Relaxed crystal structures

Co2NbTe6 (P63/mcm), relaxed in r2SCAN+rVV10:
{"group": "P6_3/mcm", "cell": {"a": 6.262, "c": 14.762}, "sites": [["Co", "4d", "1/3", "2/3", 0], ["Nb", "2b", 0, 0, 0], ["Te", "12k", 0.3605, 0, 0.1095]]}

Co2NbTe6 (C2/m), relaxed in r2SCAN+rVV10:
{"group": "C2/m", "cell": {"a": 18.257, "b": 3.657, "c": 10.49, "beta": 139.7}, "sites": [["Nb", "2a", 0, 0, 0], ["Co", "4i", 0.6544, 0, -0.0058], ["Te", "4i", 0.991, 0, 0.2513], ["Te", "4i", 0.6759, 0, 0.2646], ["Te", "4i", 0.3049, 0, 0.1918]]}

Co2NbTe6 (P-3m1), relaxed in r2SCAN+rVV10:
{"group": "P-3m1", "cell": {"a": 3.732, "c": 17.887}, "sites": [["Nb", "1a", 0, 0, 0], ["Co", "2c", 0, 0, 0.3436], ["Te", "2d", "1/3", "2/3", 0.1006], ["Te", "2d", "2/3", "1/3", 0.2701], ["Te", "2d", "1/3", "2/3", 0.4182]]}

Co2NbTe6 (C2/m), relaxed in r2SCAN+rVV10:
{"group": "C2/m", "cell": {"a": 19.478, "b": 3.725, "c": 19.047, "beta": 110.42}, "sites": [["Nb", "2a", 0, 0, 0], ["Nb", "4i", 0.357, 0, 0.0035], ["Te", "4i", 0.9291, 0, 0.1089], ["Te", "4i", 0.5876, 0, 0.1066], ["Te", "4i", 0.2516, 0, 0.0819], ["Te", "4i", 0.8631, 0, 0.2681], ["Te", "4i", 0.5328, 0, 0.2732], ["Te", "4i", 0.1989, 0, 0.2706], ["Co", "4i", 0.1138, 0, 0.3452], ["Co", "4i", 0.4443, 0, 0.3432], ["Co", "4i", 0.7796, 0, 0.3447], ["Te", "4i", 0.0259, 0, 0.4177], ["Te", "4i", 0.3604, 0, 0.4187], ["Te", "4i", 0.6946, 0, 0.4195]]}

Co2NbTe6 (C2/m), relaxed in r2SCAN+rVV10:
{"group": "C2/m", "cell": {"a": 13.464, "b": 3.679, "c": 19.19, "beta": 71.35}, "sites": [["Nb", "4i", 0.2692, 0, 0.8915], ["Co", "4i", 0.7821, 0, 0.7567], ["Co", "4i", 0.2654, 0, 0.5823], ["Te", "4i", 0.416, 0, 0.7612], ["Te", "4i", 0.8724, 0, 0.6129], ["Te", "4i", 0.3508, 0, 0.4451], ["Te", "4i", 0.8213, 0, 0.282], ["Te", "4i", 0.3734, 0, 0.1235], ["Te", "4i", 0.8746, 0, 0.954]]}

Co2NbTe6 (P63/mmc), relaxed in r2SCAN+rVV10:
{"group": "P6_3/mmc", "cell": {"a": 3.735, "c": 35.811}, "sites": [["Nb", "2b", 0, 0, 0.25], ["Co", "4e", 0, 0, 0.0776], ["Te", "4f", "1/3", "2/3", 0.1998], ["Te", "4f", "2/3", "1/3", 0.1144], ["Te", "4f", "1/3", "2/3", 0.0406]]}

Co2NbTe6 (R3m), relaxed in r2SCAN+rVV10:
{"group": "R3m", "cell": {"a": 11.171, "c": 18.618}, "sites": [["Nb", "9b", 0.0927, 0.9073, 0], ["Co", "9b", 0.442, 0.558, 0.0052], ["Co", "9b", 0.7849, 0.2151, -0.0003], ["Te", "3a", 0, 0, 0.1121], ["Te", "3a", 0, 0, 0.4143], ["Te", "3a", 0, 0, 0.7302], ["Te", "18c", 0.3366, -0.0012, 0.0795], ["Te", "9b", 0.8816, 0.1184, 0.9027], ["Te", "9b", 0.2224, 0.7776, 0.9289], ["Te", "9b", 0.5529, 0.4471, 0.9322]]}

Co2NbTe6 (P-3m1), relaxed in r2SCAN+rVV10:
{"group": "P-3m1", "cell": {"a": 3.735, "c": 143.88}, "sites": [["Nb", "2c", 0, 0, 0.0239], ["Nb", "2c", 0, 0, 0.0717], ["Nb", "2c", 0, 0, 0.1194], ["Nb", "2c", 0, 0, 0.167], ["Te", "2d", "1/3", "2/3", 0.0113], ["Te", "2d", "1/3", "2/3", 0.0364], ["Te", "2d", "2/3", "1/3", 0.0591], ["Te", "2d", "2/3", "1/3", 0.0842], ["Te", "2d", "1/3", "2/3", 0.1069], ["Te", "2d", "1/3", "2/3", 0.132], ["Te", "2d", "2/3", "1/3", 0.1545], ["Te", "2d", "2/3", "1/3", 0.1796], ["Co", "2c", 0, 0, 0.2099], ["Co", "2c", 0, 0, 0.2486], ["Co", "2c", 0, 0, 0.2873], ["Co", "2c", 0, 0, 0.326], ["Co", "2c", 0, 0, 0.3646], ["Co", "2c", 0, 0, 0.4033], ["Co", "2c", 0, 0, 0.442], ["Co", "2c", 0, 0, 0.4807], ["Te", "2d", "1/3", "2/3", 0.2007], ["Te", "2d", "2/3", "1/3", 0.2191], ["Te", "2d", "1/3", "2/3", 0.2394], ["Te", "2d", "2/3", "1/3", 0.2578], ["Te", "2d", "1/3", "2/3", 0.2781], ["Te", "2d", "2/3", "1/3", 0.2965], ["Te", "2d", "1/3", "2/3", 0.3168], ["Te", "2d", "2/3", "1/3", 0.3352], ["Te", "2d", "1/3", "2/3", 0.3554], ["Te", "2d", "2/3", "1/3", 0.3739], ["Te", "2d", "1/3", "2/3", 0.3941], ["Te", "2d", "2/3", "1/3", 0.4125], ["Te", "2d", "1/3", "2/3", 0.4328], ["Te", "2d", "2/3", "1/3", 0.4512], ["Te", "2d", "1/3", "2/3", 0.4714], ["Te", "2d", "2/3", "1/3", 0.4899]]}

Co2NbTe6 (C2/m), relaxed in r2SCAN+rVV10:
{"group": "C2/m", "cell": {"a": 19.486, "b": 3.721, "c": 35.672, "beta": 90.49}, "sites": [["Nb", "4i", 0.8307, 0, 0.0938], ["Nb", "4i", 0.1874, 0, 0.0954], ["Nb", "4i", 0.474, 0, 0.0912], ["Te", "4i", 0.7235, 0, 0.1483], ["Te", "4i", 0.3832, 0, 0.1468], ["Te", "4i", 0.0547, 0, 0.134], ["Te", "4i", 0.9365, 0, 0.0381], ["Te", "4i", 0.2797, 0, 0.0404], ["Te", "4i", 0.6064, 0, 0.0537], ["Te", "4i", 0.6039, 0, 0.2277], ["Te", "4i", 0.2723, 0, 0.2304], ["Te", "4i", 0.9392, 0, 0.229], ["Co", "4i", 0.8294, 0, 0.2666], ["Co", "4i", 0.1604, 0, 0.2654], ["Co", "4i", 0.4951, 0, 0.2662], ["Te", "4i", 0.7174, 0, 0.3027], ["Te", "4i", 0.0514, 0, 0.3032], ["Te", "4i", 0.3855, 0, 0.3039], ["Te", "4i", 0.9419, 0, 0.385], ["Te", "4i", 0.2751, 0, 0.3848], ["Te", "4i", 0.6085, 0, 0.3848], ["Co", "4i", 0.8317, 0, 0.422], ["Co", "4i", 0.165, 0, 0.422], ["Co", "4i", 0.4985, 0, 0.4221], ["Te", "4i", 0.7216, 0, 0.4591], ["Te", "4i", 0.0551, 0, 0.4592], ["Te", "4i", 0.3883, 0, 0.4592]]}

Co2NbTe6 (P63/mmc), relaxed in r2SCAN:
{"group": "P6_3/mmc", "cell": {"a": 3.752, "c": 36.825}, "sites": [["Nb", "2b", 0, 0, 0.25], ["Co", "4e", 0, 0, 0.0772], ["Te", "4f", "1/3", "2/3", 0.2011], ["Te", "4f", "2/3", "1/3", 0.113], ["Te", "4f", "1/3", "2/3", 0.0412]]}

Co2NbTe6 (C2/m), relaxed in r2SCAN:
{"group": "C2/m", "cell": {"a": 13.83, "b": 3.691, "c": 19.258, "beta": 73.42}, "sites": [["Nb", "4i", 0.2655, 0, 0.8944], ["Co", "4i", 0.775, 0, 0.759], ["Co", "4i", 0.2628, 0, 0.5836], ["Te", "4i", 0.4041, 0, 0.7665], ["Te", "4i", 0.8641, 0, 0.6182], ["Te", "4i", 0.3476, 0, 0.4489], ["Te", "4i", 0.8242, 0, 0.2832], ["Te", "4i", 0.3724, 0, 0.1247], ["Te", "4i", 0.8726, 0, 0.9548]]}

Co2NbTe6 (P-3m1), relaxed in r2SCAN+rVV10:
{"group": "P-3m1", "cell": {"a": 3.736, "c": 71.862}, "sites": [["Co", "2c", 0, 0, 0.0387], ["Co", "2c", 0, 0, 0.1161], ["Co", "2c", 0, 0, 0.1935], ["Co", "2c", 0, 0, 0.271], ["Nb", "2c", 0, 0, 0.3569], ["Nb", "2c", 0, 0, 0.4523], ["Te", "2d", "1/3", "2/3", 0.0202], ["Te", "2d", "1/3", "2/3", 0.0976], ["Te", "2d", "1/3", "2/3", 0.175], ["Te", "2d", "1/3", "2/3", 0.2526], ["Te", "2d", "1/3", "2/3", 0.3318], ["Te", "2d", "1/3", "2/3", 0.3819], ["Te", "2d", "1/3", "2/3", 0.5226], ["Te", "2d", "1/3", "2/3", 0.5729], ["Te", "2d", "1/3", "2/3", 0.7107], ["Te", "2d", "1/3", "2/3", 0.788], ["Te", "2d", "1/3", "2/3", 0.8655], ["Te", "2d", "1/3", "2/3", 0.9429]]}
